Relaxed point defects in HfO2 (Pca21)

Each is one defect in a periodic cell, named by the atoms that it adds and removes. Nearby atoms may have rearranged, and its site needn't be the most stable one. Unless it was free, the lattice is the bulk crystal's, which may come from another functional.

One interstitial H atom (HHf32O64, charge +1), relaxed in r2SCAN:
97
Lattice="10.4936 0 0 5.2468 -10.0611 0 5.2468 0 -10.1195" pbc="T T T"
Hf 10.637 -8.907 -10.109
Hf 18.523 -6.224 -10.118
Hf 8.026 -1.184 -10.115
Hf 13.277 -1.194 -10.111
O 14.512 -9.887 -8.861
O 19.759 -9.904 -8.852
O 11.88 -5.264 -8.892
O 17.134 -5.241 -8.859
O 14.506 -4.861 -8.862
O 6.644 -0.209 -8.855
O 11.885 -0.208 -8.856
O 9.269 -4.86 -8.848
O 11.181 -7.914 -8.297
O 16.431 -7.909 -8.3
O 8.564 -7.224 -8.31
O 13.808 -7.212 -8.309
O 5.937 -2.88 -8.302
O 11.204 -2.888 -8.287
O 8.574 -2.189 -8.305
O 13.811 -2.197 -8.296
Hf 12.938 -3.929 -7.711
Hf 12.936 -8.91 -7.6
Hf 18.182 -8.906 -7.603
Hf 10.304 -6.228 -7.579
Hf 15.56 -6.23 -7.587
Hf 7.683 -3.876 -7.594
Hf 5.073 -1.195 -7.581
Hf 10.313 -1.191 -7.596
O 14.342 -9.887 -6.329
O 9.109 -9.837 -6.329
O 6.427 -5.229 -6.328
O 11.676 -5.179 -6.349
O 9.041 -4.865 -6.313
O 14.271 -4.808 -6.315
O 6.468 -0.205 -6.328
O 11.736 -0.245 -6.315
O 7.154 -7.922 -5.784
O 12.406 -7.895 -5.795
O 9.789 -7.194 -5.756
O 15.029 -7.2 -5.776
O 7.171 -2.866 -5.778
O 9.833 -2.195 -5.776
O 12.494 -2.905 -5.689
O 4.526 -2.161 -5.747
H 13.224 -3.481 -5.385
Hf 10.687 -8.884 -5.065
Hf 15.903 -8.902 -5.056
Hf 8.047 -1.181 -5.053
Hf 8.014 -6.239 -5.048
Hf 13.278 -6.236 -5.048
Hf 5.446 -3.854 -5.046
Hf 10.575 -3.914 -5.028
Hf 13.334 -1.041 -5.022
O 9.284 -9.865 -3.797
O 14.531 -9.89 -3.794
O 6.653 -5.219 -3.8
O 11.897 -5.218 -3.815
O 9.264 -4.874 -3.785
O 14.514 -4.832 -3.806
O 6.663 -0.197 -3.801
O 11.903 -0.176 -3.784
O 5.939 -7.885 -3.26
O 11.2 -7.899 -3.253
O 13.809 -7.213 -3.256
O 3.312 -2.169 -3.251
O 8.57 -2.197 -3.256
O 8.558 -7.215 -3.234
O 5.95 -2.868 -3.235
O 11.176 -2.882 -3.24
Hf 7.674 -8.882 -2.499
Hf 12.941 -8.906 -2.519
Hf 5.056 -6.208 -2.532
Hf 10.317 -6.232 -2.519
Hf 7.687 -3.87 -2.509
Hf 12.927 -3.856 -2.513
Hf 5.067 -1.191 -2.519
Hf 10.312 -1.196 -2.518
O 9.067 -9.89 -1.269
O 14.311 -9.894 -1.262
O 6.438 -5.233 -1.278
O 11.693 -5.235 -1.273
O 3.817 -4.854 -1.264
O 9.071 -4.864 -1.264
O 1.189 -0.203 -1.26
O 6.445 -0.209 -1.268
O 7.141 -7.911 -0.709
O 12.396 -7.908 -0.714
O 4.524 -7.221 -0.728
O 9.775 -7.228 -0.723
O 1.901 -2.873 -0.711
O 7.152 -2.89 -0.691
O 4.529 -2.187 -0.718
O 9.769 -2.193 -0.717
Hf 10.654 -8.913 -0.002
Hf 8.034 -6.239 -0.018
Hf 5.385 -3.881 -0.007
Hf 10.658 -3.873 -0.001

One interstitial H atom (HHf32O64, charge -1), loosely relaxed in r2SCAN:
97
Lattice="10.4936 0 0 5.2468 -10.0611 0 5.2468 0 -10.1195" pbc="T T T"
Hf 10.653 -8.891 -10.114
Hf 18.509 -6.206 -10.111
Hf 15.899 -3.875 -10.117
Hf 8.032 -1.21 -10.093
Hf 13.253 -1.169 -10.088
Hf 15.805 -8.796 -10.011
O 11.909 -5.267 -8.877
O 17.14 -5.203 -8.888
O 9.285 -4.862 -8.859
O 14.483 -4.899 -8.853
O 14.567 -10.015 -8.839
O 19.791 -9.886 -8.842
O 6.678 -0.177 -8.846
O 11.918 -0.173 -8.823
O 14.026 -7.54 -8.721
O 11.242 -7.872 -8.309
O 8.592 -7.214 -8.31
O 5.929 -2.859 -8.31
O 11.208 -2.891 -8.316
O 8.569 -2.23 -8.292
O 13.811 -2.192 -8.283
O 16.464 -7.862 -8.235
Hf 12.949 -8.889 -7.591
Hf 18.188 -8.882 -7.569
Hf 10.317 -6.202 -7.588
Hf 7.667 -3.894 -7.589
Hf 12.951 -3.913 -7.58
Hf 5.063 -1.186 -7.564
Hf 10.343 -1.22 -7.571
Hf 15.409 -6.233 -7.509
H 13.484 -6.325 -7.06
O 9.078 -9.857 -6.315
O 14.332 -9.854 -6.32
O 6.441 -5.245 -6.342
O 11.652 -5.155 -6.328
O 9.061 -4.843 -6.338
O 6.464 -0.204 -6.325
O 11.703 -0.202 -6.31
O 14.427 -4.612 -6.245
O 12.395 -7.934 -5.758
O 9.787 -7.195 -5.782
O 7.162 -2.861 -5.774
O 12.395 -2.835 -5.775
O 9.77 -2.156 -5.761
O 7.171 -7.916 -5.749
O 15.067 -7.188 -5.701
O 4.573 -2.094 -5.719
Hf 13.292 -6.18 -5.158
Hf 10.66 -8.892 -5.056
Hf 8.013 -6.204 -5.076
Hf 8.027 -1.156 -5.051
Hf 15.914 -8.918 -5.036
Hf 5.431 -3.833 -5.036
Hf 10.646 -3.832 -5.047
Hf 13.292 -1.177 -5.043
O 9.275 -9.862 -3.768
O 14.521 -9.885 -3.783
O 6.646 -5.207 -3.807
O 11.899 -5.209 -3.837
O 14.517 -4.854 -3.782
O 9.254 -4.825 -3.817
O 6.648 -0.187 -3.774
O 11.896 -0.193 -3.783
O 5.933 -7.898 -3.252
O 11.184 -7.882 -3.273
O 8.548 -7.193 -3.281
O 13.791 -7.214 -3.243
O 11.177 -2.861 -3.234
O 5.936 -2.841 -3.209
O 3.307 -2.173 -3.233
O 8.556 -2.174 -3.245
Hf 10.318 -6.19 -2.592
Hf 7.686 -8.881 -2.53
Hf 12.9 -8.868 -2.493
Hf 5.034 -6.226 -2.541
Hf 7.672 -3.851 -2.528
Hf 12.938 -3.875 -2.541
Hf 5.057 -1.154 -2.487
Hf 10.294 -1.182 -2.504
O 6.431 -5.217 -1.289
O 11.681 -5.221 -1.298
O 3.808 -4.855 -1.261
O 9.07 -4.828 -1.279
O 1.164 -0.192 -1.253
O 9.01 -9.881 -1.23
O 14.279 -9.882 -1.249
O 6.382 -0.153 -1.223
O 9.78 -7.205 -0.877
O 7.105 -7.872 -0.782
O 12.366 -7.881 -0.678
O 4.51 -7.22 -0.724
O 1.89 -2.876 -0.718
O 7.149 -2.855 -0.71
O 4.518 -2.201 -0.714
O 9.765 -2.177 -0.701
Hf 8.045 -6.229 -0.069
Hf 5.41 -3.879 -0.004
